Relaxed crystal structures

Sc12Ni6In (Im-3), relaxed in r2SCAN:
{"group": "Im-3", "cell": {"a": 9.019}, "sites": [["Sc", "24g", 0, 0.1896, 0.298], ["Ni", "12e", 0.1286, 0, 0.5], ["In", "2a", 0, 0, 0]]}

La12Ni6Cd (Im-3), relaxed in r2SCAN:
{"group": "Im-3", "cell": {"a": 10.208}, "sites": [["La", "24g", 0, 0.183, 0.3112], ["Ni", "12e", 0.1257, 0, 0.5], ["Cd", "2a", 0, 0, 0]]}

Sc12Ni6Sn (Im-3), relaxed in r2SCAN:
{"group": "Im-3", "cell": {"a": 9.019}, "sites": [["Sc", "24g", 0, 0.1895, 0.2996], ["Ni", "12e", 0.1299, 0, 0.5], ["Sn", "2a", 0, 0, 0]]}

Pr12Ni6Ga (Im-3), relaxed in r2SCAN:
{"group": "Im-3", "cell": {"a": 10.067}, "sites": [["Pr", "24g", 0, 0.1855, 0.3053], ["Ni", "12e", 0.1202, 0, 0.5], ["Ga", "2a", 0, 0, 0]]}

Pr12Ni6In (Im-3), relaxed in r2SCAN:
{"group": "Im-3", "cell": {"a": 10.131}, "sites": [["Pr", "24g", 0, 0.1861, 0.3075], ["Ni", "12e", 0.1192, 0, 0.5], ["In", "2a", 0, 0, 0]]}
